Relaxed crystal structures

Y4FeAs4O (R-3m), relaxed in r2SCAN+rVV10:
{"group": "R-3m", "cell": {"a": 3.882, "c": 44.846}, "sites": [["Y", "6c", 0, 0, 0.1961], ["Y", "6c", 0, 0, 0.3938], ["Fe", "3a", 0, 0, 0], ["As", "6c", 0, 0, 0.1003], ["As", "6c", 0, 0, 0.3108], ["O", "3b", 0, 0, 0.5]]}

Y4FeAs4O (Pc), relaxed in r2SCAN+rVV10:
{"group": "Pc", "cell": {"a": 30.728, "b": 4.006, "c": 6.927, "beta": 94.59}, "sites": [["Y", "2a", 0, 0.2432, 0], ["Y", "2a", 0.1109, 0.2491, 0.3718], ["Y", "2a", 0.2222, 0.2499, 0.7442], ["Y", "2a", 0.3337, 0.25, 0.1169], ["Y", "2a", 0.4455, 0.25, 0.4896], ["Y", "2a", 0.5583, 0.25, 0.8624], ["Y", "2a", 0.6741, 0.2499, 0.2368], ["Y", "2a", 0.7637, 0.2483, 0.9352], ["Fe", "2a", 0.8627, 0.2296, 0.3025], ["Fe", "2a", 0.9123, 0.2288, 0.6357], ["As", "2a", 0.0545, 0.2527, 0.6854], ["As", "2a", 0.166, 0.2506, 0.0578], ["As", "2a", 0.2774, 0.2501, 0.4304], ["As", "2a", 0.3889, 0.25, 0.803], ["As", "2a", 0.5005, 0.25, 0.1755], ["As", "2a", 0.612, 0.2499, 0.5479], ["As", "2a", 0.8337, 0.2712, 0.629], ["As", "2a", 0.9423, 0.2706, 0.311], ["O", "2a", 0.694, 0.2511, 0.9103], ["O", "2a", 0.7489, 0.2482, 0.2635]]}

Y4FeAs4O (P-4m2), relaxed in r2SCAN+rVV10:
{"group": "P-4m2", "cell": {"a": 4.06, "c": 26.119}, "sites": [["O", "1a", 0, 0, 0], ["O", "1b", 0.5, 0.5, 0], ["Y", "2g", 0, 0.5, 0.0387], ["As", "2g", 0.5, 0, 0.1075], ["Fe", "2e", 0, 0, 0.1495], ["As", "2g", 0, 0.5, 0.2109], ["Y", "2g", 0.5, 0, 0.2264], ["As", "2g", 0.5, 0, 0.334], ["Y", "2g", 0, 0.5, 0.3336], ["As", "2g", 0, 0.5, 0.4436], ["Y", "2g", 0.5, 0, 0.4454]]}

Y4FeAs4O (Pmmn), relaxed in r2SCAN+rVV10:
{"group": "Pmmn", "origin": 2, "cell": {"a": 4.059, "b": 4.081, "c": 25.973}, "sites": [["Fe", "2b", 0.25, 0.75, -0.0022], ["As", "2a", 0.25, 0.25, 0.0509], ["Y", "2a", 0.75, 0.75, 0.1111], ["O", "2b", 0.25, 0.75, 0.1398], ["Y", "2b", 0.25, 0.75, 0.2213], ["As", "2b", 0.75, 0.25, 0.2126], ["Y", "2b", 0.75, 0.25, 0.3306], ["As", "2b", 0.25, 0.75, 0.3333], ["Y", "2b", 0.25, 0.75, 0.4446], ["As", "2b", 0.75, 0.25, 0.4433]]}

Y4FeAs4O (I4mm), relaxed in r2SCAN+rVV10:
{"group": "I4mm", "cell": {"a": 4.06, "c": 53.474}, "sites": [["Y", "2a", 0, 0, 0], ["Y", "2a", 0, 0, 0.0978], ["Y", "2a", 0, 0, 0.2044], ["Y", "2a", 0, 0, 0.3132], ["Y", "2a", 0, 0, 0.5372], ["Y", "2a", 0, 0, 0.65], ["Y", "2a", 0, 0, 0.7585], ["Y", "2a", 0, 0, 0.8671], ["Fe", "4b", 0, 0.5, 0.4474], ["As", "2a", 0, 0, 0.149], ["As", "2a", 0, 0, 0.2578], ["As", "2a", 0, 0, 0.3671], ["As", "2a", 0, 0, 0.4735], ["As", "2a", 0, 0, 0.5919], ["As", "2a", 0, 0, 0.7031], ["As", "2a", 0, 0, 0.8121], ["As", "2a", 0, 0, 0.9232], ["O", "4b", 0, 0.5, 0.0226]]}

Y4FeAs4O (I4mm), relaxed in r2SCAN+rVV10:
{"group": "I4mm", "cell": {"a": 4.052, "c": 206.754}, "sites": [["Y", "2a", 0, 0, 0], ["O", "4b", 0, 0.5, 0.004], ["Y", "2a", 0, 0, 0.5097], ["As", "2a", 0, 0, 0.017], ["Fe", "4b", 0, 0.5, 0.0232], ["As", "2a", 0, 0, 0.5296], ["Y", "2a", 0, 0, 0.0377], ["O", "4b", 0, 0.5, 0.0427], ["Y", "2a", 0, 0, 0.5476], ["As", "2a", 0, 0, 0.0558], ["Fe", "4b", 0, 0.5, 0.0622], ["As", "2a", 0, 0, 0.5687], ["Y", "2a", 0, 0, 0.0769], ["O", "4b", 0, 0.5, 0.0818], ["Y", "2a", 0, 0, 0.5867], ["As", "2a", 0, 0, 0.0949], ["Fe", "4b", 0, 0.5, 0.1014], ["As", "2a", 0, 0, 0.6079], ["Y", "2a", 0, 0, 0.1161], ["O", "4b", 0, 0.5, 0.121], ["Y", "2a", 0, 0, 0.6259], ["As", "2a", 0, 0, 0.1341], ["Fe", "4b", 0, 0.5, 0.1406], ["As", "2a", 0, 0, 0.6468], ["Y", "2a", 0, 0, 0.6614], ["As", "2a", 0, 0, 0.1612], ["Y", "2a", 0, 0, 0.1753], ["As", "2a", 0, 0, 0.6755], ["Y", "2a", 0, 0, 0.6895], ["As", "2a", 0, 0, 0.1896], ["Y", "2a", 0, 0, 0.2036], ["As", "2a", 0, 0, 0.7037], ["Y", "2a", 0, 0, 0.7177], ["As", "2a", 0, 0, 0.2177], ["Y", "2a", 0, 0, 0.2318], ["As", "2a", 0, 0, 0.7318], ["Y", "2a", 0, 0, 0.7459], ["As", "2a", 0, 0, 0.2459], ["Y", "2a", 0, 0, 0.26], ["As", "2a", 0, 0, 0.76], ["Y", "2a", 0, 0, 0.7741], ["As", "2a", 0, 0, 0.2741], ["Y", "2a", 0, 0, 0.2881], ["As", "2a", 0, 0, 0.7881], ["Y", "2a", 0, 0, 0.8022], ["As", "2a", 0, 0, 0.3022], ["Y", "2a", 0, 0, 0.3163], ["As", "2a", 0, 0, 0.8163], ["Y", "2a", 0, 0, 0.8304], ["As", "2a", 0, 0, 0.3304], ["Y", "2a", 0, 0, 0.3445], ["As", "2a", 0, 0, 0.8445], ["Y", "2a", 0, 0, 0.8586], ["As", "2a", 0, 0, 0.3586], ["Y", "2a", 0, 0, 0.3727], ["As", "2a", 0, 0, 0.8727], ["Y", "2a", 0, 0, 0.8868], ["As", "2a", 0, 0, 0.3867], ["Y", "2a", 0, 0, 0.4008], ["As", "2a", 0, 0, 0.9008], ["Y", "2a", 0, 0, 0.9149], ["As", "2a", 0, 0, 0.4149], ["Y", "2a", 0, 0, 0.429], ["As", "2a", 0, 0, 0.929], ["Y", "2a", 0, 0, 0.943], ["As", "2a", 0, 0, 0.4431], ["Y", "2a", 0, 0, 0.457], ["As", "2a", 0, 0, 0.9572], ["Y", "2a", 0, 0, 0.971], ["As", "2a", 0, 0, 0.4712], ["Y", "2a", 0, 0, 0.4844], ["As", "2a", 0, 0, 0.986]]}

Y4FeAs4O (P21/m), relaxed in r2SCAN+rVV10:
{"group": "P2_1/m", "cell": {"a": 11.077, "b": 4.022, "c": 9.822, "beta": 95.54}, "sites": [["O", "2e", 0.0849, 0.25, 0.9629], ["Y", "2e", 0.1132, 0.75, 0.0929], ["Y", "2e", 0.2263, 0.25, 0.8133], ["Y", "2e", 0.4461, 0.25, 0.1656], ["Y", "2e", 0.3353, 0.75, 0.4756], ["As", "2e", 0.8828, 0.25, 0.3719], ["As", "2e", 0.2173, 0.25, 0.2983], ["As", "2e", 0.3433, 0.75, 0.982], ["As", "2e", 0.4438, 0.25, 0.6583], ["Fe", "2e", 0.0829, 0.25, 0.4857]]}

Y4FeAs4O (I4mm), relaxed in r2SCAN+rVV10:
{"group": "I4mm", "cell": {"a": 4.049, "c": 156.077}, "sites": [["Y", "2a", 0, 0, 0], ["O", "4b", 0, 0.5, 0.0056], ["Y", "2a", 0, 0, 0.5129], ["As", "2a", 0, 0, 0.0227], ["Fe", "4b", 0, 0.5, 0.0313], ["As", "2a", 0, 0, 0.5399], ["Y", "2a", 0, 0, 0.051], ["O", "4b", 0, 0.5, 0.0574], ["Y", "2a", 0, 0, 0.5641], ["As", "2a", 0, 0, 0.0746], ["Fe", "4b", 0, 0.5, 0.0833], ["As", "2a", 0, 0, 0.592], ["Y", "2a", 0, 0, 0.1031], ["O", "4b", 0, 0.5, 0.1094], ["Y", "2a", 0, 0, 0.6162], ["As", "2a", 0, 0, 0.1267], ["Fe", "4b", 0, 0.5, 0.1356], ["As", "2a", 0, 0, 0.6441], ["Y", "2a", 0, 0, 0.6633], ["As", "2a", 0, 0, 0.1633], ["Y", "2a", 0, 0, 0.1818], ["As", "2a", 0, 0, 0.6821], ["Y", "2a", 0, 0, 0.7006], ["As", "2a", 0, 0, 0.2007], ["Y", "2a", 0, 0, 0.2193], ["As", "2a", 0, 0, 0.7194], ["Y", "2a", 0, 0, 0.738], ["As", "2a", 0, 0, 0.238], ["Y", "2a", 0, 0, 0.2566], ["As", "2a", 0, 0, 0.7567], ["Y", "2a", 0, 0, 0.7753], ["As", "2a", 0, 0, 0.2753], ["Y", "2a", 0, 0, 0.294], ["As", "2a", 0, 0, 0.794], ["Y", "2a", 0, 0, 0.8127], ["As", "2a", 0, 0, 0.3127], ["Y", "2a", 0, 0, 0.3313], ["As", "2a", 0, 0, 0.8313], ["Y", "2a", 0, 0, 0.85], ["As", "2a", 0, 0, 0.35], ["Y", "2a", 0, 0, 0.3686], ["As", "2a", 0, 0, 0.8686], ["Y", "2a", 0, 0, 0.8873], ["As", "2a", 0, 0, 0.3873], ["Y", "2a", 0, 0, 0.4059], ["As", "2a", 0, 0, 0.906], ["Y", "2a", 0, 0, 0.9246], ["As", "2a", 0, 0, 0.4246], ["Y", "2a", 0, 0, 0.4431], ["As", "2a", 0, 0, 0.9434], ["Y", "2a", 0, 0, 0.9616], ["As", "2a", 0, 0, 0.4619], ["Y", "2a", 0, 0, 0.4795], ["As", "2a", 0, 0, 0.9814]]}

Y4FeAs4O (R-3m), relaxed in r2SCAN+rVV10:
{"group": "R-3m", "cell": {"a": 3.998, "c": 91.969}, "sites": [["O", "6c", 0, 0, 0.6758], ["Y", "6c", 0, 0, 0.3482], ["As", "6c", 0, 0, 0.0367], ["Y", "6c", 0, 0, 0.7211], ["As", "6c", 0, 0, 0.4072], ["Y", "6c", 0, 0, 0.0919], ["As", "6c", 0, 0, 0.7778], ["Y", "6c", 0, 0, 0.4624], ["As", "6c", 0, 0, 0.1486], ["Fe", "6c", 0, 0, 0.8253]]}

Y4FeAs4O (P21/m), relaxed in r2SCAN+rVV10:
{"group": "P2_1/m", "cell": {"a": 9.908, "b": 4.023, "c": 22.066, "beta": 96.22}, "sites": [["Y", "2e", 0.0199, 0.25, 0.0819], ["Y", "2e", 0.2953, 0.25, 0.8649], ["Y", "2e", 0.3799, 0.25, 0.189], ["Y", "2e", 0.5479, 0.25, 0.6459], ["Y", "2e", 0.6238, 0.25, 0.4702], ["Y", "2e", 0.6594, 0.25, 0.9729], ["Y", "2e", 0.7313, 0.25, 0.3003], ["Y", "2e", 0.9342, 0.25, 0.7545], ["Fe", "2e", 0.0639, 0.25, 0.3737], ["Fe", "2e", 0.9721, 0.25, 0.5405], ["As", "2e", 0.0797, 0.25, 0.6433], ["As", "2e", 0.1591, 0.25, 0.9734], ["As", "2e", 0.1642, 0.25, 0.479], ["As", "2e", 0.2461, 0.25, 0.3065], ["As", "2e", 0.4373, 0.25, 0.7583], ["As", "2e", 0.5212, 0.25, 0.082], ["As", "2e", 0.7994, 0.25, 0.863], ["As", "2e", 0.8831, 0.25, 0.1925], ["O", "2e", 0.492, 0.25, 0.5454], ["O", "2e", 0.5808, 0.25, 0.3708]]}
